Relaxed crystal structures

CaRh2B2N (I4/mmm), relaxed in r2SCAN:
{"group": "I4/mmm", "cell": {"a": 3.774, "c": 10.141}, "sites": [["Ca", "2a", 0, 0, 0], ["Rh", "4d", 0, 0.5, 0.25], ["B", "4e", 0, 0, 0.3595], ["N", "2b", 0, 0, 0.5]]}

CaBN (C2/m), relaxed in r2SCAN:
{"group": "C2/m", "cell": {"a": 5.026, "b": 5.073, "c": 6.56, "beta": 103.32}, "sites": [["Ca", "4i", 0.6875, 0, 0.3054], ["B", "4i", 0.1129, 0, 0.1087], ["N", "4i", 0.1935, 0, 0.3194]]}

B3N (P-4m2), relaxed in r2SCAN:
{"group": "P-4m2", "cell": {"a": 2.458, "c": 4.438}, "sites": [["N", "1a", 0, 0, 0], ["B", "2g", 0, 0.5, 0.2038], ["B", "1c", 0.5, 0.5, 0.5]]}

B2N (I-4m2), relaxed in r2SCAN:
{"group": "I-4m2", "cell": {"a": 2.511, "c": 6.931}, "sites": [["N", "2a", 0, 0, 0], ["B", "4f", 0, 0.5, 0.1269]]}

Ca2RhBN2 (P4/mmm), relaxed in r2SCAN:
{"group": "P4/mmm", "cell": {"a": 3.505, "c": 6.916}, "sites": [["Rh", "1a", 0, 0, 0], ["B", "1b", 0, 0, 0.5], ["N", "2g", 0, 0, 0.3059], ["Ca", "2h", 0.5, 0.5, 0.2345]]}

RhN2 (Pnnm), relaxed in r2SCAN:
{"group": "Pnnm", "cell": {"a": 3.994, "b": 4.865, "c": 2.842}, "sites": [["Rh", "2a", 0, 0, 0], ["N", "4g", 0.1245, 0.4141, 0]]}
